Relaxed structures: C2/m CuAl(001) on I4mm BaSrTi2O6(110) [perovskite (100)]

4 cells of CuAl(001) on 3 of BaSrTi2O6(110), with [010] along [001]; the film is strained by −0.9% and −2.4% in the plane and +1.3% along its normal. The learned potential PET-MAD placed the film on the substrate, for up to three pairs of terminations. DFT then relaxed up to 6 Å on each side of the interface, with the rest of the substrate held and the rest of the film rigid, and the same atoms of each slab alone.

The interface (60 Al, 15 Ba, 60 Cu, 90 O, 15 Sr and 30 Ti atoms), relaxed in r2SCAN+rVV10:
270
Lattice="-5.6204 5.5914 0 -5.5338 -11.1829 0 0 0 50.4" pbc="T T F"
Ba -8.357 -8.367 7.594
O -5.585 -8.316 7.604
O -8.435 -5.558 7.604
O -2.843 -5.558 7.604
Ba -8.386 -2.775 7.594
Ba -2.795 -2.775 7.594
O -5.614 -2.724 7.604
O -2.872 0.034 7.604
O -5.643 2.867 7.604
Sr -5.533 -11.175 7.879
Sr -5.562 -5.583 7.879
Sr -5.591 0.008 7.879
Ti -5.547 -8.378 9.501
O -4.198 -6.952 9.545
O -7.009 -6.947 9.526
Ti -8.361 -5.585 9.501
Ti -2.769 -5.585 9.501
O -7.008 -4.158 9.513
O -9.808 -4.141 9.529
O -4.216 -4.141 9.529
Ti -5.576 -2.787 9.501
O -7.037 -1.356 9.526
O -4.227 -1.361 9.545
O -1.446 -1.356 9.526
Ti -2.798 0.006 9.501
O -7.037 1.434 9.513
O -1.445 1.434 9.513
O -4.245 1.451 9.529
Ti -5.605 2.805 9.501
O -4.256 4.23 9.545
O -5.612 -8.344 11.532
O -8.402 -5.532 11.531
O -2.81 -5.532 11.531
O -5.641 -2.753 11.532
O -2.839 0.059 11.531
O -5.669 2.838 11.532
Ba -5.554 -11.159 11.559
Sr -8.348 -8.376 11.554
Ba -5.583 -5.568 11.559
Sr -8.376 -2.784 11.554
Sr -2.785 -2.784 11.554
Ba -5.611 0.024 11.559
Ti -5.547 -8.388 13.488
O -7.013 -6.93 13.488
O -4.21 -6.937 13.493
Ti -8.357 -5.593 13.488
O -9.823 -4.134 13.488
O -7.02 -4.141 13.483
O -4.231 -4.134 13.488
Ti -5.576 -2.797 13.488
O -7.042 -1.339 13.488
O -4.239 -1.346 13.493
O -1.45 -1.339 13.488
Ti -8.386 -0.001 13.488
Ti -2.795 -0.001 13.488
O -7.049 1.45 13.483
O -4.26 1.457 13.488
O -1.458 1.45 13.483
Ti -5.605 2.795 13.488
O -4.268 4.246 13.493
O -5.597 -8.331 15.459
Sr -5.57 -5.584 15.459
O -8.415 -5.543 15.459
O -2.823 -5.543 15.459
Ba -8.397 -2.772 15.459
Ba -2.805 -2.772 15.459
O -5.626 -2.74 15.459
Sr -5.599 0.007 15.459
O -2.852 0.049 15.459
Sr -0.007 0.007 15.459
Ba -2.834 2.819 15.459
O -5.655 2.852 15.459
Ti -5.547 -8.388 17.431
O -7.013 -6.93 17.431
O -4.21 -6.937 17.426
Ti -8.357 -5.593 17.431
O -9.823 -4.134 17.431
O -7.02 -4.141 17.436
O -4.231 -4.134 17.431
Ti -5.576 -2.797 17.431
O -7.042 -1.339 17.431
O -4.239 -1.346 17.426
O -1.45 -1.339 17.431
Ti -8.386 -0.001 17.431
Ti -2.795 -0.001 17.431
O -7.049 1.45 17.436
O -4.26 1.457 17.431
O -1.458 1.45 17.436
Ti -5.605 2.795 17.431
O -4.268 4.246 17.426
O -5.605 -8.338 19.403
Ba -5.586 -5.568 19.403
O -8.408 -5.536 19.403
O -2.816 -5.536 19.403
Sr -8.38 -2.789 19.403
Sr -2.788 -2.789 19.403
O -5.633 -2.747 19.403
Ba -5.615 0.024 19.403
Ba -0.024 0.024 19.403
O -2.845 0.056 19.403
O -5.662 2.845 19.403
Sr -2.817 2.803 19.403
Ti -5.566 -8.37 21.325
Ti -8.378 -5.577 21.325
Ti -2.801 -5.571 21.342
Ti -5.608 -2.778 21.342
Ti -2.817 0.03 21.345
Ti -5.63 2.829 21.344
O -7.002 -6.938 21.378
O -4.194 -6.946 21.38
O -9.815 -4.145 21.378
O -7.012 -4.143 21.378
O -4.216 -4.145 21.401
O -1.44 -1.356 21.398
O -7.02 -1.343 21.428
O -4.236 -1.349 21.43
O -7.035 1.435 21.426
O -4.256 1.434 21.425
O -1.454 1.443 21.377
O -4.258 4.231 21.379
Sr -5.553 -11.147 23.289
O -5.597 -8.33 23.314
Sr -5.607 -5.58 23.292
O -8.413 -5.544 23.314
Ba -8.404 -2.76 23.348
Ba -2.819 -2.758 23.326
Sr -5.629 0.037 23.285
Ba -2.85 2.821 23.347
O -2.877 -5.582 23.416
O -5.647 -2.824 23.416
O -2.763 0.071 23.412
O -5.614 2.91 23.412
Ti -5.567 -8.384 25.185
O -6.977 -6.912 25.202
Ti -8.374 -5.585 25.185
O -9.848 -4.178 25.199
O -4.257 -1.328 25.215
O -7.007 1.408 25.214
Ti -2.783 -5.524 25.288
Ti -5.591 -2.73 25.288
Ti -2.866 0.008 25.291
Ti -5.678 2.806 25.291
O -6.977 -9.738 25.494
O -9.785 -6.943 25.492
O -4.205 -6.948 25.478
O -7.011 -4.155 25.48
O -4.183 -4.125 25.509
O -1.456 -1.384 25.495
O -6.993 -1.329 25.493
O -4.269 1.409 25.48
Al -6.746 -9.5 27.329
Al -4.442 -7.186 27.302
Cu -6.991 -6.958 27.318
Al -9.557 -6.704 27.327
Al -7.251 -4.392 27.304
Cu -9.806 -4.167 27.317
Al -3.893 -3.83 27.334
Al -1.766 -1.689 27.31
Al -6.708 -1.039 27.324
Al -4.572 1.111 27.302
Cu -4.238 -1.36 27.363
Cu -7.042 1.429 27.362
Cu -2.725 0.159 28.542
Cu -5.533 2.953 28.541
Cu -2.926 -5.666 28.593
Cu -5.477 -5.418 28.64
Cu -5.738 -2.867 28.594
Cu -8.289 -2.623 28.635
Cu -0.172 -0.082 28.674
Cu -2.981 2.715 28.671
Al -7.049 -6.993 29.876
Al -9.859 -4.197 29.876
Al -4.279 -1.4 29.934
Al -7.087 1.394 29.933
Al -4.228 -6.972 30.164
Al -7.04 -4.175 30.164
Al -1.469 -1.385 30.161
Al -4.279 1.412 30.161
Al -4.234 -4.17 30.371
Al -7.045 -1.375 30.371
Al -1.492 1.403 30.387
Al -4.302 4.199 30.387
Cu -5.557 -8.306 31.616
Cu -8.367 -5.51 31.616
Cu -2.791 -2.714 31.612
Cu -5.601 0.082 31.612
Cu -5.811 -5.751 31.658
Cu -8.622 -2.956 31.661
Cu -3.059 -0.171 31.723
Cu -5.869 2.624 31.723
Al -7.448 -7.394 32.962
Al -3.888 -6.626 33.003
Al -10.258 -4.599 32.962
Cu -4.283 -4.215 32.982
Al -6.699 -3.83 33.003
Al -4.681 -1.803 32.962
Cu -7.094 -1.419 32.982
Al -1.122 -1.035 33.003
Al -7.492 0.993 32.962
Cu -1.516 1.377 32.982
Al -3.932 1.761 33.003
Cu -4.327 4.173 32.982
Cu -5.509 -8.249 34.264
Cu -8.319 -5.453 34.264
Cu -2.742 -2.657 34.264
Cu -5.552 0.139 34.264
Cu -5.779 -5.726 34.352
Cu -8.589 -2.93 34.352
Cu -3.012 -0.134 34.352
Cu -5.822 2.662 34.352
Al -4.319 -4.236 35.587
Al -7.129 -1.44 35.587
Al -1.552 1.355 35.587
Al -4.362 4.151 35.587
Al -7.092 -7.036 35.822
Al -9.902 -4.24 35.822
Al -4.325 -1.444 35.822
Al -7.135 1.352 35.822
Al -4.29 -7.043 36.062
Al -7.1 -4.247 36.062
Al -1.523 -1.452 36.062
Al -4.333 1.344 36.062
Cu -2.827 -5.552 37.29
Cu -5.637 -2.756 37.29
Cu -0.06 0.039 37.29
Cu -2.87 2.835 37.29
Cu -5.864 -8.619 37.383
Cu -8.674 -5.824 37.383
Cu -3.097 -3.028 37.383
Cu -5.907 -0.232 37.383
Cu -4.326 -7.066 38.643
Al -4.726 -4.656 38.634
Cu -7.136 -4.27 38.643
Al -7.536 -1.86 38.634
Cu -1.559 -1.474 38.643
Al -1.959 0.935 38.634
Cu -4.37 1.322 38.643
Al -4.769 3.731 38.634
Al -6.738 -6.683 38.685
Al -9.548 -3.887 38.685
Al -3.971 -1.091 38.685
Al -6.781 1.705 38.685
Cu -5.571 -11.129 39.93
Cu -5.841 -8.59 39.949
Cu -8.382 -8.334 39.93
Cu -8.652 -5.794 39.949
Cu -2.805 -5.538 39.93
Cu -3.075 -2.999 39.949
Cu -5.615 -2.742 39.93
Cu -5.885 -0.203 39.949
Al -4.392 -7.133 41.258
Al -7.202 -4.337 41.258
Al -1.625 -1.542 41.258
Al -4.435 1.254 41.258
Al -4.278 -4.209 41.582
Al -7.088 -1.414 41.582
Al -1.511 1.382 41.582
Al -4.321 4.178 41.582
Al -7.141 -7.087 41.695
Al -9.951 -4.291 41.695
Al -4.374 -1.495 41.695
Al -7.184 1.3 41.695
Cu -5.669 -5.609 42.82
Cu -8.479 -2.813 42.82
Cu -2.902 -0.018 42.82
Cu -5.712 2.778 42.82
Cu -3.122 -5.859 42.884
Cu -5.932 -3.063 42.884
Cu -0.355 -0.267 42.884
Cu -3.165 2.528 42.884

The strained slab of C2/m CuAl(001) alone (60 Al and 60 Cu atoms), relaxed in r2SCAN+rVV10:
120
Lattice="-5.6204 5.5914 0 -5.5338 -11.1829 0 0 0 28.8" pbc="T T F"
Al -4.575 -7.33 6.64
Al -7.385 -4.534 6.64
Al -1.808 -1.739 6.64
Al -4.619 1.057 6.64
Cu -6.975 -6.93 6.673
Cu -9.785 -4.134 6.673
Cu -4.208 -1.339 6.673
Cu -7.018 1.457 6.673
Al -6.548 -9.309 6.787
Al -9.358 -6.513 6.788
Al -3.781 -3.718 6.788
Al -6.592 -0.922 6.788
Cu -5.442 -5.391 7.811
Cu -8.252 -2.596 7.811
Cu -2.675 0.2 7.809
Cu -5.485 2.996 7.809
Cu -2.937 -5.678 7.886
Cu -5.747 -2.882 7.886
Cu -0.17 -0.086 7.885
Cu -2.981 2.709 7.885
Al -7.046 -6.997 9.177
Al -9.857 -4.201 9.177
Al -4.279 -1.405 9.176
Al -7.089 1.39 9.176
Al -4.237 -6.987 9.415
Al -7.048 -4.191 9.415
Al -1.47 -1.395 9.415
Al -4.28 1.401 9.415
Al -4.258 -4.19 9.669
Al -7.068 -1.395 9.669
Al -1.491 1.401 9.669
Al -4.301 4.197 9.669
Cu -5.554 -8.309 10.897
Cu -8.365 -5.514 10.897
Cu -2.787 -2.718 10.897
Cu -5.598 0.078 10.897
Cu -5.822 -5.769 10.952
Cu -8.632 -2.973 10.952
Cu -3.054 -0.177 10.952
Cu -5.865 2.619 10.952
Al -7.452 -7.406 12.23
Al -10.262 -4.61 12.23
Cu -4.287 -4.226 12.249
Al -4.685 -1.814 12.23
Cu -7.097 -1.43 12.249
Al -7.495 0.982 12.23
Cu -1.52 1.366 12.249
Cu -4.33 4.161 12.249
Al -3.892 -6.637 12.271
Al -6.702 -3.842 12.271
Al -1.125 -1.046 12.271
Al -3.935 1.75 12.271
Cu -5.513 -8.26 13.532
Cu -8.323 -5.464 13.532
Cu -2.746 -2.668 13.532
Cu -5.556 0.127 13.532
Cu -5.783 -5.737 13.62
Cu -8.593 -2.941 13.62
Cu -3.016 -0.145 13.62
Cu -5.826 2.65 13.62
Al -4.323 -4.247 14.854
Al -7.133 -1.452 14.854
Al -1.556 1.344 14.854
Al -4.366 4.14 14.854
Al -7.095 -7.047 15.09
Al -9.905 -4.251 15.09
Al -4.328 -1.456 15.09
Al -7.139 1.34 15.09
Al -4.293 -7.055 15.33
Al -7.103 -4.259 15.33
Al -1.526 -1.463 15.33
Al -4.336 1.333 15.33
Cu -2.831 -5.563 16.558
Cu -5.641 -2.768 16.558
Cu -0.064 0.028 16.558
Cu -2.874 2.824 16.558
Cu -5.867 -8.63 16.651
Cu -8.678 -5.835 16.651
Cu -3.101 -3.039 16.651
Cu -5.911 -0.243 16.651
Cu -4.33 -7.077 17.911
Al -4.73 -4.668 17.901
Cu -7.14 -4.281 17.911
Al -7.54 -1.872 17.901
Cu -1.563 -1.485 17.911
Al -1.963 0.924 17.901
Cu -4.373 1.31 17.911
Al -4.773 3.72 17.901
Al -6.742 -6.694 17.953
Al -9.552 -3.898 17.953
Al -3.975 -1.102 17.953
Al -6.785 1.693 17.953
Cu -5.845 -8.601 19.217
Cu -8.655 -5.806 19.217
Cu -2.808 -5.549 19.198
Cu -3.078 -3.01 19.217
Cu -5.618 -2.754 19.198
Cu -5.888 -0.214 19.217
Cu -0.041 0.042 19.198
Cu -2.851 2.838 19.198
Al -4.395 -7.144 20.526
Al -7.205 -4.348 20.526
Al -1.628 -1.553 20.526
Al -4.439 1.243 20.526
Al -4.281 -4.221 20.849
Al -7.091 -1.425 20.849
Al -1.514 1.371 20.849
Al -4.325 4.167 20.849
Al -7.145 -7.098 20.962
Al -9.955 -4.302 20.962
Al -4.378 -1.507 20.962
Al -7.188 1.289 20.962
Cu -5.673 -5.62 22.088
Cu -8.483 -2.825 22.088
Cu -2.906 -0.029 22.088
Cu -5.716 2.767 22.088
Cu -3.126 -5.87 22.151
Cu -5.936 -3.074 22.151
Cu -0.359 -0.279 22.151
Cu -3.169 2.517 22.151

The interface (60 Al, 15 Ba, 60 Cu, 90 O, 15 Sr and 30 Ti atoms), relaxed in r2SCAN+rVV10:
270
Lattice="-5.6204 5.5914 0 -5.5338 -11.1829 0 0 0 50.4" pbc="T T F"
Ba -8.357 -8.367 7.643
Ba -8.386 -2.775 7.643
Ba -2.795 -2.775 7.643
O -5.585 -8.316 7.653
O -8.435 -5.558 7.653
O -2.843 -5.558 7.653
O -5.614 -2.724 7.653
O -2.872 0.034 7.653
O -5.643 2.867 7.653
Sr -5.533 -11.175 7.928
Sr -5.562 -5.583 7.928
Sr -5.591 0.008 7.928
Ti -5.547 -8.378 9.55
Ti -5.576 -2.787 9.55
Ti -5.605 2.805 9.55
O -4.198 -6.952 9.594
O -7.009 -6.947 9.575
Ti -8.361 -5.585 9.55
Ti -2.769 -5.585 9.55
O -7.008 -4.158 9.562
O -9.808 -4.141 9.578
O -4.216 -4.141 9.578
O -7.037 -1.356 9.575
O -4.227 -1.361 9.594
O -1.446 -1.356 9.575
Ti -2.798 0.006 9.55
O -7.037 1.434 9.562
O -1.445 1.434 9.562
O -4.245 1.451 9.578
O -4.256 4.23 9.594
Ba -5.554 -11.159 11.607
Sr -8.348 -8.376 11.603
O -5.612 -8.344 11.581
Ba -5.583 -5.568 11.607
O -8.402 -5.532 11.58
O -2.81 -5.532 11.58
Sr -8.376 -2.784 11.603
O -5.641 -2.753 11.581
Sr -2.785 -2.784 11.603
Ba -5.611 0.024 11.607
O -2.839 0.059 11.58
O -5.669 2.838 11.581
Ti -5.547 -8.388 13.537
O -7.013 -6.93 13.537
O -4.21 -6.937 13.542
Ti -8.357 -5.593 13.537
O -9.823 -4.134 13.537
O -7.02 -4.141 13.531
O -4.231 -4.134 13.537
Ti -5.576 -2.797 13.537
O -7.042 -1.339 13.537
O -4.239 -1.346 13.542
O -1.45 -1.339 13.537
Ti -8.386 -0.001 13.537
Ti -2.795 -0.001 13.537
O -7.049 1.45 13.531
O -4.26 1.457 13.537
O -1.458 1.45 13.531
Ti -5.605 2.795 13.537
O -4.268 4.246 13.542
O -5.597 -8.331 15.508
Sr -5.57 -5.584 15.508
O -8.415 -5.543 15.508
O -2.823 -5.543 15.508
Ba -8.397 -2.772 15.508
Ba -2.805 -2.772 15.508
O -5.626 -2.74 15.508
Sr -5.599 0.007 15.508
O -2.852 0.049 15.508
Sr -0.007 0.007 15.508
Ba -2.834 2.819 15.508
O -5.655 2.852 15.508
Ti -5.547 -8.388 17.48
O -7.013 -6.93 17.48
O -4.21 -6.937 17.475
Ti -8.357 -5.593 17.48
O -9.823 -4.134 17.48
O -7.02 -4.141 17.485
O -4.231 -4.134 17.48
Ti -5.576 -2.797 17.48
O -7.042 -1.339 17.48
O -4.239 -1.346 17.475
O -1.45 -1.339 17.48
Ti -8.386 -0.001 17.48
Ti -2.795 -0.001 17.48
O -7.049 1.45 17.485
O -4.26 1.457 17.48
O -1.458 1.45 17.485
Ti -5.605 2.795 17.48
O -4.268 4.246 17.475
O -5.605 -8.338 19.452
Ba -5.586 -5.568 19.452
O -8.408 -5.536 19.452
O -2.816 -5.536 19.452
Sr -8.38 -2.789 19.452
Sr -2.788 -2.789 19.452
O -5.633 -2.747 19.452
Ba -5.615 0.024 19.452
Ba -0.024 0.024 19.452
O -2.845 0.056 19.452
O -5.662 2.845 19.452
Sr -2.817 2.803 19.452
O -6.993 -9.712 21.409
Ti -5.558 -8.417 21.422
O -9.794 -6.926 21.423
O -7.014 -6.913 21.428
O -4.199 -6.921 21.426
Ti -8.367 -5.62 21.421
Ti -2.791 -5.619 21.393
O -9.824 -4.117 21.422
O -7.016 -4.118 21.412
O -4.225 -4.118 21.411
Ti -5.6 -2.823 21.393
O -7.041 -1.328 21.425
O -4.235 -1.323 21.432
O -1.452 -1.329 21.414
Ti -2.802 -0.012 21.397
O -7.036 1.463 21.423
O -4.257 1.472 21.422
Ti -5.611 2.786 21.398
Ba -8.366 -8.358 23.435
O -5.603 -8.326 23.395
O -8.423 -5.535 23.396
O -2.825 -5.545 23.392
Ba -8.405 -2.778 23.429
O -5.625 -2.751 23.39
Ba -2.818 -2.758 23.362
Sr -5.623 0.031 23.376
O -2.828 0.061 23.39
O -5.643 2.871 23.391
Sr -5.535 -11.167 23.482
Sr -5.589 -5.599 23.476
Ti -5.5 -8.445 25.327
O -7.017 -6.887 25.319
O -4.217 -6.906 25.311
Ti -8.3 -5.64 25.326
Ti -2.755 -5.496 25.27
O -9.863 -4.128 25.321
O -6.989 -4.139 25.314
O -4.2 -4.125 25.35
Ti -5.566 -2.699 25.268
O -6.988 -1.306 25.344
O -4.249 -1.332 25.291
O -1.442 -1.347 25.314
Ti -2.897 -0.01 25.279
O -7.031 1.435 25.293
O -4.284 1.417 25.311
Ti -5.705 2.785 25.282
O -1.455 1.44 25.36
O -4.284 4.263 25.357
Cu -4.146 -6.856 27.244
Cu -6.95 -4.06 27.249
Cu -4.34 -4.262 27.288
Cu -7.149 -1.465 27.283
Cu -1.337 -1.241 27.26
Cu -1.554 1.361 27.293
Cu -4.151 1.552 27.257
Cu -4.362 4.16 27.288
Al -5.653 -8.374 28.523
Al -8.461 -5.579 28.522
Al -2.883 -2.794 28.511
Al -5.696 0.002 28.514
Al -5.715 -5.63 28.638
Al -8.528 -2.836 28.628
Al -2.96 -0.057 28.589
Al -5.768 2.74 28.588
Al -2.814 -5.539 28.837
Al -5.623 -2.742 28.838
Al -0.06 0.055 28.91
Al -2.872 2.85 28.904
Cu -6.957 -6.88 30.229
Cu -9.766 -4.082 30.229
Cu -4.191 -1.291 30.219
Cu -7.002 1.505 30.218
Cu -4.396 -7.119 30.258
Cu -7.207 -4.322 30.258
Cu -1.635 -1.536 30.256
Cu -4.445 1.261 30.255
Al -6.04 -8.767 31.493
Al -8.851 -5.97 31.493
Cu -2.887 -5.6 31.518
Al -3.268 -3.171 31.505
Cu -5.697 -2.804 31.518
Al -6.079 -0.375 31.505
Cu -0.122 -0.009 31.541
Al -2.544 0.361 31.545
Cu -2.932 2.787 31.539
Al -5.354 3.156 31.545
Al -5.307 -5.226 31.561
Al -8.116 -2.43 31.56
Cu -6.923 -6.841 32.822
Cu -9.733 -4.045 32.822
Cu -4.156 -1.249 32.822
Cu -6.966 1.546 32.822
Cu -4.383 -7.113 32.909
Cu -7.193 -4.318 32.909
Cu -1.616 -1.522 32.909
Cu -4.426 1.274 32.909
Al -2.922 -5.624 34.144
Al -5.733 -2.828 34.144
Al -0.156 -0.032 34.144
Al -2.966 2.763 34.144
Al -5.695 -8.423 34.38
Al -8.505 -5.628 34.38
Al -2.928 -2.832 34.38
Al -5.739 -0.036 34.38
Al -5.703 -5.635 34.619
Al -8.514 -2.84 34.619
Al -2.937 -0.044 34.619
Al -5.747 2.752 34.619
Cu -4.241 -4.144 35.848
Cu -7.051 -1.349 35.848
Cu -1.474 1.447 35.848
Cu -4.284 4.243 35.848
Cu -7.278 -7.211 35.94
Cu -10.088 -4.415 35.94
Cu -4.511 -1.62 35.94
Cu -7.321 1.176 35.94
Al -5.34 -8.067 37.243
Al -3.323 -6.039 37.202
Cu -5.735 -5.655 37.221
Al -8.151 -5.271 37.243
Al -6.133 -3.244 37.202
Cu -8.546 -2.86 37.221
Al -2.574 -2.475 37.243
Al -0.556 -0.448 37.202
Cu -2.969 -0.064 37.221
Al -5.384 0.321 37.243
Al -3.366 2.348 37.202
Cu -5.779 2.732 37.221
Cu -6.964 -9.7 38.509
Cu -9.775 -6.904 38.509
Cu -4.197 -4.109 38.509
Cu -7.008 -1.313 38.509
Cu -7.245 -7.17 38.556
Cu -10.055 -4.374 38.556
Cu -4.478 -1.579 38.556
Cu -7.288 1.217 38.556
Al -5.771 -5.69 39.779
Al -8.581 -2.895 39.779
Al -3.004 -0.099 39.779
Al -5.814 2.697 39.779
Al -2.979 -5.696 40.032
Al -5.789 -2.901 40.032
Al -0.212 -0.105 40.032
Al -3.022 2.691 40.032
Al -5.751 -8.48 40.281
Al -8.561 -5.684 40.281
Al -2.984 -2.888 40.281
Al -5.794 -0.092 40.281
Cu -4.269 -6.995 41.557
Cu -4.584 -4.5 41.624
Cu -7.079 -4.199 41.557
Cu -7.394 -1.705 41.624
Cu -1.502 -1.403 41.557
Cu -1.817 1.091 41.624
Cu -4.312 1.393 41.557
Cu -4.627 3.887 41.624
Al -6.231 -6.157 42.696
Al -9.041 -3.361 42.696
Al -3.464 -0.565 42.696
Al -6.274 2.23 42.696
Cu -5.809 -8.543 42.795
Al -8.213 -8.148 42.818
Cu -8.619 -5.748 42.795
Al -11.023 -5.353 42.818
Cu -3.042 -2.952 42.795
Al -5.446 -2.557 42.818
Cu -5.853 -0.156 42.795
Al -8.256 0.239 42.818

The strained slab of C2/m CuAl(001) alone (60 Al and 60 Cu atoms), relaxed in r2SCAN+rVV10:
120
Lattice="-5.6204 5.5914 0 -5.5338 -11.1829 0 0 0 28.8" pbc="T T F"
Cu -4.075 -6.794 6.624
Cu -6.885 -3.998 6.624
Cu -1.308 -1.202 6.624
Cu -4.118 1.594 6.624
Cu -4.367 -4.274 6.688
Cu -7.177 -1.478 6.688
Cu -1.6 1.318 6.688
Cu -4.41 4.113 6.688
Al -5.642 -8.369 7.813
Al -8.453 -5.573 7.813
Al -2.875 -2.777 7.813
Al -5.686 0.018 7.813
Al -5.779 -5.693 7.889
Al -8.589 -2.898 7.889
Al -3.012 -0.102 7.889
Al -5.822 2.694 7.889
Al -5.569 -11.105 8.226
Al -8.379 -8.309 8.226
Al -2.802 -5.514 8.226
Al -5.612 -2.718 8.226
Cu -4.386 -7.103 9.573
Cu -6.951 -6.869 9.566
Cu -7.196 -4.307 9.573
Cu -9.761 -4.073 9.566
Cu -1.619 -1.511 9.573
Cu -4.184 -1.278 9.566
Cu -4.43 1.285 9.573
Cu -6.994 1.518 9.566
Al -6.037 -8.756 10.825
Al -8.847 -5.961 10.825
Al -3.27 -3.165 10.825
Al -6.08 -0.369 10.825
Cu -2.887 -5.592 10.889
Al -5.31 -5.221 10.889
Cu -5.697 -2.796 10.889
Al -8.121 -2.425 10.889
Cu -0.12 0 10.889
Al -2.543 0.37 10.889
Cu -2.93 2.795 10.889
Al -5.354 3.166 10.889
Cu -4.389 -7.109 12.242
Cu -6.929 -6.836 12.154
Cu -7.199 -4.313 12.242
Cu -9.739 -4.041 12.154
Cu -1.622 -1.517 12.242
Cu -4.162 -1.245 12.154
Cu -4.432 1.278 12.242
Cu -6.973 1.551 12.154
Al -2.929 -5.619 13.477
Al -5.739 -2.824 13.477
Al -0.162 -0.028 13.477
Al -2.972 2.768 13.477
Al -5.702 -8.419 13.712
Al -8.512 -5.623 13.712
Al -2.935 -2.827 13.712
Al -5.745 -0.032 13.712
Al -5.71 -5.631 13.952
Al -8.52 -2.835 13.952
Al -2.943 -0.039 13.952
Al -5.753 2.756 13.952
Cu -4.247 -4.14 15.18
Cu -7.057 -1.344 15.18
Cu -1.48 1.452 15.18
Cu -4.29 4.248 15.18
Cu -7.284 -7.207 15.273
Cu -10.094 -4.411 15.273
Cu -4.517 -1.615 15.273
Cu -7.327 1.18 15.273
Al -3.329 -6.035 16.535
Al -6.139 -3.239 16.535
Al -0.562 -0.443 16.535
Al -3.373 2.353 16.535
Al -5.347 -8.062 16.575
Cu -5.742 -5.651 16.554
Al -8.157 -5.266 16.575
Cu -8.552 -2.855 16.554
Al -2.58 -2.471 16.575
Cu -2.975 -0.059 16.554
Al -5.39 0.325 16.575
Cu -5.785 2.736 16.554
Cu -6.971 -9.696 17.842
Cu -9.781 -6.9 17.842
Cu -4.204 -4.104 17.842
Cu -7.014 -1.309 17.842
Cu -7.251 -7.166 17.889
Cu -10.061 -4.37 17.889
Cu -4.484 -1.574 17.889
Cu -7.294 1.221 17.889
Al -5.777 -5.686 19.112
Al -8.587 -2.89 19.112
Al -3.01 -0.094 19.112
Al -5.82 2.701 19.112
Al -2.985 -5.692 19.364
Al -5.795 -2.896 19.364
Al -0.218 -0.1 19.364
Al -3.029 2.695 19.364
Al -5.757 -8.475 19.614
Al -8.567 -5.679 19.614
Al -2.99 -2.884 19.614
Al -5.8 -0.088 19.614
Cu -4.275 -6.99 20.89
Cu -7.085 -4.194 20.89
Cu -1.508 -1.399 20.89
Cu -4.318 1.397 20.89
Cu -4.59 -4.496 20.957
Cu -7.4 -1.7 20.957
Cu -1.823 1.096 20.957
Cu -4.633 3.891 20.957
Al -6.237 -6.152 22.029
Al -9.047 -3.357 22.029
Al -3.47 -0.561 22.029
Al -6.28 2.235 22.029
Cu -5.816 -8.539 22.128
Cu -8.626 -5.743 22.128
Cu -3.049 -2.947 22.128
Cu -5.859 -0.152 22.128
Al -8.219 -8.144 22.151
Al -11.029 -5.348 22.151
Al -5.452 -2.552 22.151
Al -8.262 0.243 22.151
